Relaxed structures: Fm-3m BaS(100) on F-43m InAs(110)

4 cells of BaS(100) on 3 of InAs(110), with [001] along [001]; the film is strained by +1.1% and −4.7% in the plane and +0.9% along its normal. The learned potential PET-MAD placed the film on the substrate, for up to three pairs of terminations. DFT then relaxed up to 6 Å on each side of the interface, with the rest of the substrate held and the rest of the film rigid, and the same atoms of each slab alone.

The interface (33 As, 24 Ba, 33 In and 24 S atoms), relaxed in r2SCAN+rVV10:
114
Lattice="0 6.0877 0 -12.914 0 0 0 0 56" pbc="T T F"
As -10.756 1.722 7.48
As -6.452 1.722 7.48
As -2.147 1.722 7.48
In -12.911 0.433 8.212
In -8.607 0.433 8.212
In -4.302 0.433 8.212
In -10.752 3.034 9.791
In -6.447 3.034 9.791
In -2.143 3.034 9.791
As -12.905 4.554 9.914
As -8.6 4.554 9.914
As -4.296 4.554 9.914
As -10.758 1.553 12.007
As -6.453 1.553 12.007
As -2.148 1.553 12.007
In -12.911 0.021 12.066
In -8.606 0.021 12.066
In -4.301 0.021 12.066
In -10.762 3.044 14.183
In -6.457 3.044 14.183
In -2.152 3.044 14.183
As -8.609 4.566 14.183
As -4.305 4.566 14.183
As 0 4.566 14.183
In -8.609 0 16.336
In -4.305 0 16.336
In 0 0 16.336
As -10.762 1.522 16.336
As -6.457 1.522 16.336
As -2.152 1.522 16.336
In -10.762 3.044 18.488
In -6.457 3.044 18.488
In -2.152 3.044 18.488
As -8.609 4.566 18.488
As -4.305 4.566 18.488
As 0 4.566 18.488
In -8.609 0 20.64
In -4.305 0 20.64
In 0 0 20.64
As -10.762 1.522 20.64
As -6.457 1.522 20.64
As -2.152 1.522 20.64
In -10.762 3.044 22.793
In -6.457 3.044 22.793
In -2.152 3.044 22.793
As -8.609 4.566 22.793
As -4.305 4.566 22.793
As 0 4.566 22.793
In -0.02 0.044 24.889
In -8.595 0.052 24.879
As -10.766 1.548 24.943
As -6.428 1.545 24.959
As -2.183 1.546 24.962
In -4.305 6.049 24.999
As -0.044 4.548 27.008
As -8.572 4.553 26.991
In -10.763 3.102 27.09
In -6.396 3.028 27.156
In -2.221 3.019 27.166
As -4.307 4.621 27.26
In -8.61 0.453 28.631
In 0 0.447 28.657
In -4.321 0.287 29.322
As -10.758 1.734 29.345
As -6.514 1.752 29.45
As -2.112 1.736 29.459
S -4.39 6.068 31.964
Ba -4.414 3.084 32.357
Ba -7.714 0.211 32.487
Ba -1.116 0.205 32.508
Ba -10.872 3.206 32.498
S -10.875 0.139 32.639
S -7.645 3.276 32.683
S -1.184 3.273 32.699
S -4.415 3.176 35.594
Ba -4.411 0.135 35.713
Ba -10.869 0.168 35.728
S -7.585 0.187 35.694
S -1.238 0.185 35.71
S -10.868 3.208 35.746
Ba -7.654 3.227 35.722
Ba -1.171 3.225 35.73
S -10.87 0.169 38.933
Ba -7.641 0.169 38.933
S -4.413 0.169 38.933
Ba -1.184 0.169 38.933
Ba -10.87 3.213 38.933
S -7.641 3.213 38.933
Ba -4.413 3.213 38.933
S -1.184 3.213 38.933
Ba -10.87 0.169 42.156
S -7.641 0.169 42.156
Ba -4.413 0.169 42.156
S -1.184 0.169 42.156
S -10.87 3.213 42.156
Ba -7.641 3.213 42.156
S -4.413 3.213 42.156
Ba -1.184 3.213 42.156
S -10.87 0.174 45.392
Ba -7.635 0.172 45.382
S -4.414 0.174 45.392
Ba -1.177 0.172 45.382
Ba -10.863 3.215 45.382
S -7.642 3.218 45.392
Ba -4.406 3.215 45.382
S -1.185 3.218 45.392
S -7.636 0.17 48.536
S -1.179 0.17 48.536
S -10.864 3.213 48.536
S -4.407 3.213 48.536
Ba -10.865 0.168 48.556
Ba -4.408 0.168 48.556
Ba -7.637 3.212 48.556
Ba -1.179 3.212 48.556

The strained slab of Fm-3m BaS(100) alone (24 Ba and 24 S atoms), relaxed in r2SCAN+rVV10:
48
Lattice="0 6.0877 0 -12.914 0 0 0 0 30.24" pbc="T T F"
S -10.865 0.207 7.129
Ba -7.637 0.205 7.109
S -4.408 0.207 7.129
Ba -1.18 0.205 7.109
Ba -10.866 3.249 7.109
Ba -4.409 3.249 7.109
S -7.636 3.251 7.129
S -1.179 3.251 7.129
Ba -10.87 0.207 10.282
S -7.643 0.209 10.272
Ba -4.413 0.207 10.282
S -1.186 0.209 10.272
S -10.871 3.253 10.272
Ba -7.641 3.251 10.282
S -4.414 3.253 10.272
Ba -1.184 3.251 10.282
S -10.871 0.206 13.508
Ba -7.643 0.206 13.508
S -4.414 0.206 13.508
Ba -1.186 0.206 13.508
Ba -10.871 3.25 13.508
S -7.643 3.25 13.508
Ba -4.414 3.25 13.508
S -1.186 3.25 13.508
Ba -10.871 0.206 16.731
S -7.643 0.206 16.731
Ba -4.414 0.206 16.731
S -1.186 0.206 16.731
S -10.871 3.25 16.731
Ba -7.643 3.25 16.731
S -4.414 3.25 16.731
Ba -1.186 3.25 16.731
S -10.872 0.212 19.967
Ba -7.636 0.209 19.957
S -4.415 0.212 19.967
Ba -1.179 0.209 19.957
Ba -10.865 3.253 19.957
S -7.644 3.256 19.967
Ba -4.408 3.253 19.957
S -1.187 3.256 19.967
Ba -10.867 0.205 23.131
S -7.638 0.207 23.111
Ba -4.41 0.205 23.131
S -1.181 0.207 23.111
Ba -7.638 3.249 23.131
Ba -1.181 3.249 23.131
S -10.866 3.251 23.111
S -4.409 3.251 23.111
